Relaxed structures from a DFT study of interstitial H in amorphous InGaZnO4 (cooled at 3 K/ps)

They can include metastable forms and reference structures, such as a clean host or a free molecule. Learned potentials proposed many of the starting structures, and made any amorphous part.

A periodic cell (Ga24HIn24O96Zn24, charge +1), relaxed in r2SCAN:
169
Lattice="12.7568 0 0 0 12.7568 0 0 0 12.7568" pbc="T T T"
O 12.371 8.273 0.15
Zn 2.554 10.694 0.077
O 9.646 1.131 0.225
O 4.784 10.35 0.328
O 4.933 3.861 0.421
O 2.486 8.655 0.397
Ga 8.569 9.015 0.424
O 9.851 10.473 0.419
O 5.125 7.33 0.463
H 4.056 3.393 0.623
O 1.647 5.424 0.593
O 9.524 7.435 0.676
O 5.159 0.721 0.753
Zn 12.533 4.735 0.904
Ga 4.21 8.747 1.075
In 11.88 10.149 1.166
O 2.806 2.58 1.319
O 11.787 2.979 1.3
Ga 8.457 4.374 1.317
Zn 5.27 5.67 1.291
In 6.254 11.603 1.287
Zn 5.972 2.329 1.502
In 1.136 7.417 1.474
Zn 12.422 0.991 1.606
O 2.427 11.836 1.733
O 7.125 5.526 1.764
O 7.658 9.704 1.907
Zn 9.031 1.242 2.034
O 7.736 2.766 1.985
Zn 2.455 4.448 2.122
O 12.212 6.167 2.199
O 11.444 12.068 2.199
O 7.89 12.465 2.391
In 3.607 0.763 2.468
O 9.761 4.802 2.537
O 0.563 9.261 2.59
In 10.28 6.924 2.699
In 9.333 10.958 2.652
O 10.644 9.242 2.791
O 4.181 5.227 2.881
O 3.803 8.996 2.911
O 5.072 12.036 3.044
O 4.993 2.28 3.184
O 2.078 6.736 3.241
In 11.171 3.319 3.308
In 1.976 10.604 3.33
O 12.593 1.395 3.527
O 1.235 3.863 3.528
Ga 7.113 6.07 3.539
Ga 3.893 7.161 3.661
O 5.796 7.356 3.654
Zn 7.269 8.792 3.716
O 9.663 1.959 3.785
O 8.505 7.253 3.756
Zn 7.862 2.869 4.04
Ga 4.818 3.874 4.003
Zn 4.796 10.331 4.041
Zn 6.718 12.451 4.049
Ga 12.046 9.288 4.053
Ga 11.739 12.475 4.124
In 0.494 5.739 4.286
O 2.598 0.945 4.413
O 6.627 4.415 4.386
Ga 1.275 2.27 4.455
O 11.951 7.401 4.513
O 6.661 10.475 4.504
O 0.143 11.017 4.497
O 9.935 11.761 4.498
O 11.645 4.49 4.907
O 7.38 1.214 5.01
O 3.133 10.665 5.077
O 3.623 3.912 5.41
O 3.663 7.144 5.497
In 9.383 0.809 5.713
O 11.154 9.468 5.722
O 11.45 0.582 5.821
Zn 10.296 4.783 6.188
Ga 3.113 5.535 6.202
Ga 11.186 7.682 6.174
In 3.007 12.509 6.193
O 0.903 2.501 6.266
O 8.73 3.497 6.282
O 9.741 6.608 6.332
O 8.264 9.193 6.302
Zn 9.645 10.601 6.277
Zn 6.964 4.458 6.414
O 1.284 5.665 6.424
O 6.939 6.335 6.543
O 5.217 12.26 6.487
Zn 6.29 1.143 6.562
O 1.096 8.87 6.613
In 6.645 10.486 6.671
O 5.176 9.065 6.79
In 3.128 9.173 6.763
O 8.25 12.016 6.798
Zn 5.283 7.188 6.855
In 12.692 10.544 6.89
Ga 12.744 1.055 7.008
Zn 3.829 2.81 7.029
Ga 8.259 7.497 6.956
O 1.062 12.308 6.975
O 5.851 3 7.118
Zn 0.688 4.032 7.509
O 4.39 5.556 7.546
O 10.886 11.091 7.815
O 3.437 1.098 7.917
O 11.75 7.578 7.895
O 9.785 1.346 7.99
Ga 9.299 3.135 8.035
O 10.787 4.192 8.077
O 3.223 10.987 8.09
In 0.958 7.151 8.169
O 2.933 7.747 8.34
O 2.575 3.658 8.363
O 6.546 0.947 8.633
In 4.881 12.28 8.636
O 12.624 1.636 8.739
O 8.453 7.798 8.776
In 8.291 12.444 8.839
Ga 6.394 2.758 8.934
O 6.685 10.849 8.953
Ga 3.781 4.892 9.106
O 0.329 5.138 9.133
Zn 10.308 7.53 9.109
O 7.997 3.62 9.255
O 0.285 10.325 9.267
Ga 1.995 11.103 9.432
In 2.055 1.912 9.52
Ga 10.932 1.295 9.607
Ga 11.086 10.625 9.573
O 5.042 3.698 9.742
Zn 8.049 9.367 9.715
Ga 11.427 4.6 9.85
O 9.25 10.883 10.032
O 10.075 5.942 10.284
O 1.645 12.704 10.252
O 9.065 0.86 10.403
O 1.202 7.367 10.434
In 3.29 7.973 10.387
O 5.227 8.542 10.487
O 11.094 8.853 10.483
O 10.95 2.912 10.555
O 3.424 5.775 10.647
O 11.407 12.398 10.598
Zn 8.433 5.001 10.7
O 4.77 12.162 10.69
O 2.509 9.998 10.858
O 1.308 3.222 11.114
In 0.446 9.143 11.13
In 1.38 5.322 11.168
In 5.861 10.404 11.161
O 3.457 1.82 11.296
O 6.388 2.232 11.399
O 6.696 5.457 11.393
Ga 5.626 3.985 11.452
Ga 0.285 12.499 11.467
Zn 6.263 7.323 11.608
O 7.593 8.843 11.635
Ga 5.004 0.926 11.681
Zn 8.294 2.094 11.69
O 12.046 5.281 11.801
In 10.922 7.067 11.948
In 9.294 12.062 11.882
O 7.213 11.722 12.174
O 8.951 3.89 12.357
O 0.397 10.902 12.399
Ga 2.041 2.211 12.459
Zn 10.734 2.817 12.455
O 0.636 0.999 12.732

A periodic cell (Ga24HIn24O96Zn24, charge +1), relaxed in HSE06:
169
Lattice="12.7568 0 0 0 12.7568 0 0 0 12.7568" pbc="T T T"
O 12.383 8.279 0.147
Zn 2.535 10.685 0.105
O 9.638 1.119 0.216
O 4.8 10.351 0.344
O 4.926 3.866 0.402
O 2.485 8.668 0.435
Ga 8.58 9.029 0.415
O 9.862 10.48 0.409
O 5.117 7.335 0.474
H 4.056 3.399 0.601
O 1.635 5.438 0.598
O 9.541 7.452 0.652
O 5.155 0.717 0.752
Zn 12.518 4.753 0.907
Ga 4.213 8.754 1.086
In 11.884 10.145 1.162
O 2.812 2.576 1.308
O 11.775 2.988 1.308
Ga 8.448 4.355 1.305
Zn 5.259 5.67 1.289
In 6.254 11.617 1.285
Zn 5.95 2.34 1.497
In 1.135 7.423 1.486
Zn 12.422 0.997 1.609
O 7.118 5.504 1.748
O 2.438 11.838 1.766
O 7.688 9.703 1.91
Zn 9.013 1.236 2.025
O 7.724 2.758 1.983
Zn 2.448 4.438 2.115
O 12.2 6.189 2.202
O 11.444 12.059 2.197
O 7.9 12.444 2.387
In 3.616 0.763 2.484
O 9.761 4.803 2.499
O 0.564 9.273 2.59
In 9.353 10.956 2.637
In 10.266 6.922 2.664
O 10.65 9.239 2.779
O 4.173 5.228 2.879
O 3.815 8.991 2.921
O 5.089 12.046 3.041
O 4.982 2.294 3.182
O 2.071 6.74 3.246
In 11.145 3.324 3.302
In 1.96 10.612 3.345
O 12.589 1.391 3.528
O 1.241 3.868 3.536
Ga 7.114 6.061 3.512
O 5.799 7.339 3.641
Ga 3.89 7.163 3.665
O 8.507 7.236 3.727
Zn 7.256 8.78 3.687
O 9.659 1.958 3.779
Zn 7.847 2.852 4.038
Ga 4.813 3.886 4.002
Ga 12.043 9.283 4.046
Zn 4.783 10.35 4.042
Zn 6.747 12.419 4.051
Ga 11.734 12.472 4.119
In 0.489 5.738 4.278
O 2.602 0.958 4.419
O 6.626 4.419 4.38
Ga 1.265 2.27 4.452
O 11.983 7.411 4.528
O 6.649 10.455 4.517
O 0.134 11.014 4.488
O 9.931 11.756 4.487
O 11.627 4.505 4.877
O 7.392 1.196 5.017
O 3.122 10.681 5.079
O 3.636 3.926 5.417
O 3.673 7.139 5.497
In 9.385 0.787 5.705
O 11.16 9.468 5.716
O 11.44 0.577 5.816
Zn 10.299 4.793 6.191
Ga 3.113 5.542 6.201
Ga 11.196 7.687 6.17
In 3.002 12.517 6.197
O 0.882 2.504 6.257
O 8.73 3.512 6.288
O 9.745 6.624 6.325
O 8.256 9.196 6.327
Zn 9.646 10.589 6.284
Zn 6.972 4.469 6.406
O 1.288 5.668 6.424
O 5.214 12.251 6.5
Zn 6.297 1.128 6.567
O 6.935 6.342 6.601
O 1.108 8.897 6.64
In 6.642 10.477 6.678
O 5.164 9.074 6.814
In 3.128 9.198 6.781
O 8.254 12.016 6.806
Zn 5.272 7.19 6.875
In 12.694 10.55 6.881
O 1.055 12.311 6.946
Ga 12.738 1.056 6.999
Zn 3.832 2.814 7.031
Ga 8.267 7.498 6.973
O 5.854 2.995 7.111
Zn 0.706 4.036 7.512
O 4.362 5.559 7.563
O 10.902 11.068 7.814
O 3.436 1.09 7.91
O 11.766 7.559 7.882
O 9.789 1.349 7.991
Ga 9.3 3.132 8.029
O 10.781 4.193 8.079
O 3.216 10.998 8.106
In 0.964 7.152 8.169
O 2.923 7.759 8.335
O 2.576 3.636 8.375
O 6.542 0.948 8.635
In 4.881 12.278 8.635
O 12.63 1.624 8.732
O 8.483 7.812 8.781
In 8.282 12.438 8.84
Ga 6.392 2.761 8.914
O 6.69 10.852 8.954
Ga 3.775 4.874 9.117
O 0.331 5.139 9.14
Zn 10.332 7.525 9.112
O 7.997 3.604 9.252
O 0.285 10.336 9.291
In 2.053 1.902 9.524
Ga 1.995 11.098 9.452
Ga 10.936 1.295 9.6
Ga 11.095 10.632 9.576
O 5.051 3.693 9.746
Zn 8.052 9.371 9.723
Ga 11.43 4.596 9.846
O 9.261 10.889 10.029
O 10.091 5.939 10.291
O 1.64 12.704 10.254
O 9.063 0.844 10.394
O 1.207 7.374 10.433
In 3.288 7.972 10.366
O 5.209 8.555 10.509
O 11.107 8.851 10.485
O 10.958 2.907 10.552
O 3.402 5.781 10.633
O 11.411 12.405 10.594
Zn 8.439 5.001 10.69
O 4.795 12.163 10.682
O 2.504 9.985 10.866
O 1.333 3.229 11.115
In 0.451 9.144 11.13
In 1.374 5.327 11.174
In 5.855 10.405 11.177
O 3.446 1.794 11.291
O 6.381 2.226 11.423
Ga 5.651 3.98 11.447
O 6.697 5.461 11.377
Ga 0.282 12.497 11.467
Zn 6.253 7.329 11.621
O 7.586 8.853 11.641
Ga 4.997 0.923 11.683
Zn 8.292 2.084 11.668
O 12.051 5.294 11.803
In 10.94 7.077 11.939
In 9.287 12.06 11.875
O 7.218 11.705 12.184
O 8.939 3.875 12.348
O 0.396 10.903 12.402
Ga 2.043 2.203 12.455
Zn 10.724 2.806 12.455
O 0.633 0.999 12.73

A periodic cell (Ga24HIn24O96Zn24, charge +1), relaxed in r2SCAN:
169
Lattice="12.7568 0 0 0 12.7568 0 0 0 12.7568" pbc="T T T"
O 12.382 8.263 0.149
Zn 2.472 10.638 0.124
O 9.623 1.139 0.217
O 4.8 10.371 0.306
O 4.918 3.935 0.368
O 2.515 8.624 0.38
Ga 8.592 9.003 0.436
O 9.84 10.488 0.406
O 5.197 7.363 0.506
O 1.682 5.391 0.625
O 9.538 7.427 0.675
O 5.19 0.779 0.79
Zn 12.581 4.698 0.937
Ga 4.239 8.763 1.071
Zn 5.248 5.637 1.245
In 11.871 10.147 1.163
O 11.794 2.964 1.315
Ga 8.426 4.371 1.318
In 6.24 11.656 1.272
O 2.559 2.361 1.481
Zn 5.782 2.574 1.478
In 1.154 7.396 1.479
Zn 12.495 0.997 1.612
O 2.416 11.792 1.746
O 7.124 5.553 1.77
O 7.661 9.713 1.888
Zn 8.957 1.266 2.004
O 7.652 2.772 1.952
Zn 2.566 4.283 2.036
O 12.217 6.158 2.186
O 11.457 12.063 2.202
O 7.88 12.455 2.388
In 3.591 0.75 2.498
O 9.747 4.788 2.532
O 0.55 9.258 2.576
In 10.279 6.897 2.709
In 9.335 10.97 2.653
O 10.63 9.243 2.776
O 4.164 5.248 2.897
O 3.816 9.008 2.9
O 5.066 12.037 3.044
O 4.955 2.309 3.221
In 11.135 3.299 3.306
O 2.059 6.837 3.29
In 1.976 10.567 3.346
O 12.586 1.404 3.534
O 1.322 3.885 3.544
Ga 7.105 6.073 3.544
Ga 3.892 7.157 3.66
O 5.796 7.365 3.69
Zn 7.257 8.785 3.663
O 9.615 1.954 3.765
O 8.505 7.256 3.76
Zn 7.781 2.842 3.982
Ga 4.794 3.906 4.036
Ga 12.033 9.268 4.038
Zn 4.805 10.328 4.031
Zn 6.707 12.453 4.053
Ga 11.738 12.475 4.118
In 0.517 5.728 4.261
O 2.577 0.926 4.44
Ga 1.28 2.284 4.448
O 6.618 4.421 4.406
O 11.934 7.38 4.496
O 6.676 10.465 4.494
O 0.133 11.004 4.507
O 9.926 11.768 4.506
O 11.66 4.476 4.887
O 7.364 1.213 5.017
O 3.144 10.656 5.081
O 3.638 3.92 5.466
O 3.676 7.152 5.51
In 9.378 0.832 5.705
O 11.13 9.447 5.701
O 11.45 0.574 5.825
Zn 10.321 4.758 6.186
Ga 3.114 5.548 6.223
Ga 11.183 7.662 6.162
In 2.997 12.508 6.188
O 0.902 2.49 6.272
O 8.755 3.469 6.294
O 9.745 6.582 6.341
Zn 9.64 10.609 6.27
Zn 6.991 4.434 6.43
O 1.283 5.669 6.433
O 8.275 9.194 6.38
O 5.228 12.271 6.447
Zn 6.294 1.169 6.584
O 6.952 6.315 6.568
O 1.093 8.866 6.586
In 6.648 10.481 6.649
In 3.13 9.146 6.734
O 5.186 9.068 6.817
In 12.672 10.529 6.846
O 8.226 12.02 6.809
Zn 5.306 7.187 6.853
Ga 12.75 1.043 7.013
Ga 8.27 7.476 6.978
O 1.064 12.283 7.016
Zn 3.865 2.81 7.073
O 5.879 2.999 7.19
Zn 0.712 4.027 7.505
O 4.378 5.589 7.574
O 10.878 11.083 7.8
O 3.449 1.077 7.939
O 11.755 7.578 7.883
O 9.8 1.329 7.994
Ga 9.318 3.123 8.045
O 10.817 4.169 8.08
O 3.245 10.974 8.079
In 0.958 7.141 8.171
O 2.59 3.645 8.382
O 2.909 7.785 8.354
In 4.898 12.253 8.577
O 6.515 0.929 8.682
O 12.653 1.599 8.76
O 8.464 7.755 8.806
In 8.284 12.455 8.843
Ga 6.401 2.747 9.037
O 6.616 10.889 9.027
Ga 3.784 4.9 9.125
O 0.36 5.12 9.144
Zn 10.334 7.514 9.117
O 0.262 10.282 9.235
O 8.03 3.598 9.274
Ga 1.942 11.054 9.348
In 2.052 1.907 9.537
Ga 10.943 1.278 9.612
Ga 11.069 10.619 9.558
Zn 8.109 9.333 9.727
O 5.032 3.721 9.782
Ga 11.464 4.575 9.854
O 9.228 10.89 10.022
O 10.133 5.929 10.288
O 1.725 12.643 10.263
O 9.082 0.859 10.401
O 1.188 7.356 10.444
In 3.277 7.987 10.399
O 5.221 8.539 10.496
O 11.072 8.863 10.484
O 10.975 2.893 10.563
O 11.425 12.365 10.566
Zn 8.472 5.014 10.675
O 3.429 5.806 10.655
O 4.658 12.216 10.74
O 2.504 10.018 10.835
H 3.688 12.21 10.881
O 1.375 3.213 11.148
In 0.421 9.13 11.113
In 1.409 5.312 11.199
In 5.911 10.357 11.176
O 3.438 1.708 11.325
O 6.431 2.281 11.292
O 6.748 5.525 11.289
Ga 0.3 12.473 11.44
Ga 5.622 4.101 11.486
Zn 6.275 7.335 11.619
O 7.604 8.88 11.644
Zn 8.327 2.13 11.677
Ga 5.082 1.085 11.762
O 12.079 5.242 11.825
In 9.268 12.073 11.882
In 10.952 7.019 11.976
O 7.142 11.82 12.108
O 8.969 3.91 12.361
O 0.391 10.881 12.387
Ga 2.073 2.183 12.507
Zn 10.752 2.822 12.468
O 0.597 0.995 12.675

A periodic cell (Ga24HIn24O96Zn24, charge +1), relaxed in HSE06:
169
Lattice="12.7568 0 0 0 12.7568 0 0 0 12.7568" pbc="T T T"
O 12.395 8.267 0.146
O 9.611 1.128 0.209
Zn 2.449 10.633 0.152
O 4.942 3.937 0.35
O 4.823 10.369 0.322
O 2.512 8.638 0.416
Ga 8.604 9.012 0.432
O 9.852 10.493 0.395
O 5.186 7.363 0.514
O 1.669 5.401 0.629
O 9.558 7.44 0.653
O 5.19 0.783 0.78
Zn 12.563 4.715 0.939
Ga 4.242 8.768 1.078
Zn 5.245 5.634 1.243
In 11.874 10.139 1.16
O 11.783 2.971 1.32
Ga 8.42 4.354 1.31
In 6.236 11.678 1.265
O 2.57 2.357 1.473
Zn 5.773 2.575 1.481
In 1.155 7.4 1.49
Zn 12.486 1.001 1.613
O 7.125 5.539 1.758
O 2.428 11.791 1.778
O 7.697 9.705 1.898
Zn 8.94 1.262 1.999
O 7.647 2.769 1.963
Zn 2.552 4.285 2.04
O 12.208 6.178 2.19
O 11.454 12.051 2.2
O 7.888 12.435 2.38
In 3.591 0.759 2.514
O 9.752 4.786 2.498
O 0.552 9.266 2.578
In 9.352 10.966 2.64
In 10.268 6.892 2.678
O 10.638 9.241 2.764
O 4.163 5.249 2.895
O 3.826 9.001 2.907
O 5.077 12.056 3.034
O 4.944 2.322 3.22
In 11.114 3.302 3.301
O 2.059 6.826 3.289
In 1.959 10.573 3.361
O 12.582 1.395 3.536
Ga 7.106 6.066 3.522
O 1.319 3.886 3.553
Ga 3.893 7.16 3.663
O 8.512 7.236 3.739
O 5.801 7.351 3.684
Zn 7.254 8.774 3.651
O 9.618 1.95 3.764
Zn 7.782 2.833 3.997
Ga 4.795 3.917 4.037
Ga 12.029 9.261 4.031
Zn 4.789 10.352 4.017
Zn 6.73 12.431 4.048
Ga 11.733 12.469 4.114
In 0.51 5.727 4.253
O 2.582 0.94 4.449
Ga 1.267 2.282 4.447
O 6.619 4.427 4.404
O 11.96 7.386 4.506
O 6.657 10.453 4.498
O 0.123 10.999 4.498
O 9.922 11.759 4.495
O 11.642 4.488 4.86
O 7.38 1.194 5.027
O 3.134 10.671 5.08
O 3.652 3.938 5.472
O 3.683 7.158 5.509
In 9.38 0.799 5.698
O 11.137 9.445 5.696
O 11.441 0.566 5.821
Zn 10.319 4.769 6.186
Ga 3.113 5.561 6.218
Ga 11.194 7.666 6.158
In 2.993 12.515 6.192
O 0.878 2.494 6.263
O 8.75 3.492 6.297
O 9.749 6.599 6.34
Zn 9.639 10.588 6.28
Zn 6.989 4.447 6.431
O 1.288 5.673 6.433
O 8.257 9.192 6.376
O 5.226 12.262 6.46
Zn 6.3 1.157 6.588
O 6.944 6.324 6.628
O 1.105 8.893 6.608
In 6.641 10.475 6.641
In 3.131 9.168 6.745
In 12.675 10.536 6.835
O 8.228 12.007 6.823
Zn 5.293 7.193 6.88
O 5.175 9.08 6.852
Ga 12.744 1.042 7.004
Ga 8.275 7.481 6.988
O 1.057 12.287 6.984
Zn 3.866 2.815 7.075
O 5.879 2.994 7.185
Zn 0.729 4.032 7.505
O 4.346 5.596 7.59
O 10.894 11.054 7.798
O 3.448 1.07 7.931
O 11.774 7.558 7.871
O 9.798 1.331 7.991
Ga 9.316 3.119 8.034
O 10.811 4.166 8.079
O 3.237 10.986 8.093
In 0.965 7.141 8.172
O 2.899 7.8 8.348
O 2.59 3.625 8.395
In 4.898 12.249 8.576
O 6.511 0.926 8.679
O 12.655 1.585 8.754
O 8.5 7.782 8.801
In 8.27 12.446 8.848
Ga 6.4 2.745 9.023
O 6.612 10.897 9.047
Ga 3.776 4.883 9.134
O 0.359 5.119 9.149
Zn 10.36 7.509 9.116
O 8.03 3.583 9.268
O 0.264 10.294 9.26
Ga 1.947 11.047 9.369
In 2.046 1.898 9.541
Ga 10.943 1.278 9.603
Ga 11.081 10.624 9.56
Zn 8.114 9.336 9.745
O 5.043 3.726 9.782
Ga 11.464 4.57 9.844
O 9.241 10.895 10.018
O 10.147 5.928 10.291
O 1.721 12.642 10.266
O 9.083 0.841 10.391
O 1.192 7.362 10.441
In 3.276 7.983 10.377
O 5.203 8.55 10.523
O 11.088 8.86 10.485
O 10.979 2.888 10.558
O 3.402 5.811 10.64
O 11.429 12.372 10.562
Zn 8.48 5.01 10.664
O 4.662 12.224 10.737
O 2.498 10.002 10.843
H 3.697 12.221 10.878
O 1.389 3.216 11.15
In 0.429 9.129 11.115
In 1.401 5.314 11.204
In 5.907 10.359 11.189
O 3.424 1.694 11.32
O 6.426 2.274 11.287
O 6.756 5.534 11.272
Ga 0.297 12.471 11.439
Ga 5.654 4.1 11.477
Zn 6.267 7.34 11.634
Zn 8.323 2.117 11.655
O 7.6 8.887 11.652
Ga 5.07 1.096 11.758
O 12.081 5.256 11.828
In 9.263 12.069 11.876
In 10.97 7.031 11.964
O 7.152 11.8 12.119
O 8.954 3.893 12.354
O 0.388 10.881 12.39
Ga 2.069 2.176 12.506
Zn 10.74 2.814 12.467
O 0.597 0.989 12.677

A periodic cell (Ga24HIn24O96Zn24, charge +1), relaxed in r2SCAN:
169
Lattice="12.7568 0 0 0 12.7568 0 0 0 12.7568" pbc="T T T"
Zn 2.571 10.677 0.102
O 9.622 1.131 0.227
O 12.373 8.267 0.169
O 4.855 3.921 0.349
O 4.779 10.356 0.345
O 2.49 8.635 0.417
Ga 8.562 9.022 0.439
O 9.843 10.483 0.434
O 5.166 7.345 0.495
O 5.131 0.74 0.749
O 1.646 5.435 0.655
O 9.509 7.441 0.692
Zn 12.543 4.721 0.982
Ga 4.221 8.74 1.091
Zn 5.217 5.616 1.223
In 11.867 10.155 1.193
O 11.774 2.976 1.326
Ga 8.396 4.356 1.305
In 6.225 11.65 1.296
Zn 5.733 2.526 1.41
O 2.549 2.331 1.534
In 1.138 7.423 1.53
Zn 12.455 1.02 1.614
O 2.411 11.816 1.746
O 7.09 5.532 1.761
O 7.608 2.748 1.903
O 7.65 9.7 1.917
Zn 8.93 1.249 1.998
Zn 2.532 4.29 2.035
O 12.194 6.177 2.224
O 11.476 12.08 2.2
O 7.864 12.448 2.42
In 3.606 0.733 2.548
O 9.728 4.786 2.5
O 0.539 9.268 2.607
In 10.254 6.903 2.714
In 9.316 10.957 2.665
O 10.626 9.243 2.807
O 4.142 5.24 2.887
O 3.803 8.995 2.921
O 5.06 12.018 3.073
O 4.977 2.304 3.206
In 11.093 3.301 3.315
O 2.041 6.829 3.327
In 1.97 10.584 3.343
O 12.576 1.416 3.543
O 1.303 3.892 3.546
Ga 7.082 6.057 3.531
Ga 3.878 7.147 3.671
O 5.781 7.351 3.699
Zn 7.256 8.77 3.695
O 9.564 1.965 3.751
O 8.486 7.23 3.771
Zn 7.68 2.796 3.922
Ga 4.776 3.898 4.023
Ga 12.028 9.275 4.071
Zn 4.803 10.297 4.057
Zn 6.703 12.421 4.087
Ga 11.737 12.48 4.122
In 0.487 5.724 4.282
O 6.598 4.411 4.405
O 2.578 0.938 4.465
Ga 1.271 2.292 4.458
O 11.933 7.389 4.532
O 6.67 10.448 4.516
O 0.132 11.015 4.523
O 9.933 11.774 4.495
O 11.626 4.476 4.89
O 7.325 1.212 5.02
O 3.133 10.653 5.084
O 3.611 3.909 5.451
O 3.664 7.135 5.519
In 9.355 0.855 5.683
O 11.142 9.458 5.738
O 11.424 0.602 5.819
Zn 10.301 4.753 6.204
Ga 3.083 5.536 6.211
Ga 11.159 7.668 6.184
In 3.009 12.492 6.201
O 0.886 2.518 6.28
O 8.758 3.437 6.318
Zn 9.646 10.618 6.273
Zn 6.998 4.41 6.426
O 9.728 6.575 6.351
O 8.288 9.178 6.359
O 1.26 5.656 6.468
O 5.231 12.236 6.487
Zn 6.284 1.146 6.607
O 6.938 6.29 6.61
O 1.096 8.879 6.622
In 3.138 9.155 6.747
In 6.662 10.463 6.675
O 5.188 9.042 6.795
O 8.261 12.036 6.784
Zn 5.285 7.156 6.857
In 12.69 10.555 6.88
Ga 12.722 1.07 7.001
Ga 8.253 7.469 6.991
O 1.057 12.327 7.004
Zn 3.871 2.834 7.071
O 5.868 2.995 7.198
Zn 0.702 4.021 7.568
O 4.341 5.542 7.568
O 10.887 11.096 7.817
O 3.485 1.067 7.903
O 11.741 7.551 7.901
O 9.84 1.332 8.025
Ga 9.31 3.109 8.068
O 10.807 4.168 8.102
O 3.226 10.969 8.088
In 0.957 7.176 8.156
O 2.933 7.76 8.342
O 2.568 3.587 8.444
In 4.922 12.216 8.632
O 6.558 0.922 8.651
O 12.673 1.632 8.762
O 8.456 7.768 8.813
In 8.323 12.446 8.829
O 6.706 10.829 8.939
Ga 6.389 2.726 9.046
Ga 3.759 4.893 9.134
Zn 10.315 7.532 9.133
O 0.354 5.123 9.214
O 8.017 3.589 9.291
O 0.277 10.301 9.271
In 2.082 1.739 9.413
Ga 1.996 11.044 9.425
Ga 10.946 1.29 9.636
Ga 11.072 10.61 9.568
Zn 8.038 9.361 9.703
O 5.014 3.717 9.793
Ga 11.434 4.591 9.862
O 9.241 10.88 10.034
O 10.111 5.935 10.305
O 1.631 12.639 10.256
O 9.076 0.865 10.414
O 1.18 7.436 10.405
In 3.3 7.999 10.376
O 5.237 8.55 10.494
O 11.079 8.857 10.505
O 11.053 2.893 10.603
O 11.396 12.375 10.584
Zn 8.448 5.015 10.678
O 3.36 5.803 10.651
O 4.787 12.137 10.682
O 2.507 9.989 10.88
H 2.632 3.502 11.111
In 0.422 9.169 11.16
In 5.876 10.396 11.195
O 3.41 1.671 11.286
O 6.38 2.224 11.297
O 1.679 3.366 11.268
In 1.319 5.51 11.255
O 6.725 5.505 11.311
Ga 5.642 4.042 11.498
Ga 0.257 12.467 11.458
Zn 6.277 7.336 11.626
O 7.593 8.873 11.645
Ga 5.045 0.901 11.675
Zn 8.273 2.092 11.691
O 12.046 5.271 11.869
In 9.281 12.061 11.886
In 10.911 7.063 11.984
O 7.198 11.758 12.187
O 8.935 3.884 12.348
O 0.392 10.909 12.428
Zn 10.704 2.818 12.491
O 0.533 1.069 12.631
Ga 2.136 1.998 12.583
